Relaxed crystal structures

Li16O7 (Fm-3m), relaxed in r2SCAN:
{"group": "Fm-3m", "cell": {"a": 9.251}, "sites": [["O", "4b", 0.5, 0.5, 0.5], ["O", "24d", 0, 0.25, 0.25], ["Li", "32f", 0.1295, 0.1295, 0.1295], ["Li", "32f", 0.3763, 0.3763, 0.3763]]}

Li3O2 (P63/mmc), relaxed in r2SCAN:
{"group": "P6_3/mmc", "cell": {"a": 3.169, "c": 9.611}, "sites": [["O", "4f", "1/3", "2/3", 0.1319], ["Li", "4f", "1/3", "2/3", 0.9194], ["Li", "2b", 0, 0, 0.25]]}

LiO (C2/m), relaxed in r2SCAN:
{"group": "C2/m", "cell": {"a": 6.301, "b": 3.12, "c": 3.914, "beta": 101.12}, "sites": [["Li", "4i", 0.1336, 0, 0.2627], ["O", "4i", 0.1847, 0, 0.7942]]}

Li9O4 (P-31m), relaxed in r2SCAN:
{"group": "P-31m", "cell": {"a": 5.656, "c": 8.017}, "sites": [["O", "2c", "1/3", "2/3", 0], ["O", "6k", 0.3348, 0, 0.3363], ["Li", "2e", 0, 0, 0.2617], ["Li", "4h", "1/3", "2/3", 0.2531], ["Li", "6k", 0.3461, 0, 0.0882], ["Li", "6k", 0.3349, 0, 0.5824]]}

Li11O6 (P63/mmc), relaxed in r2SCAN:
{"group": "P6_3/mmc", "cell": {"a": 3.212, "c": 30.807}, "sites": [["O", "4f", "1/3", "2/3", 0.043], ["O", "4e", 0, 0, 0.129], ["O", "4f", "1/3", "2/3", 0.7131], ["Li", "4f", "1/3", "2/3", 0.5215], ["Li", "4e", 0, 0, 0.0645], ["Li", "4f", "1/3", "2/3", 0.1076], ["Li", "4f", "1/3", "2/3", 0.6497], ["Li", "4e", 0, 0, 0.1964], ["Li", "2c", "1/3", "2/3", 0.25]]}
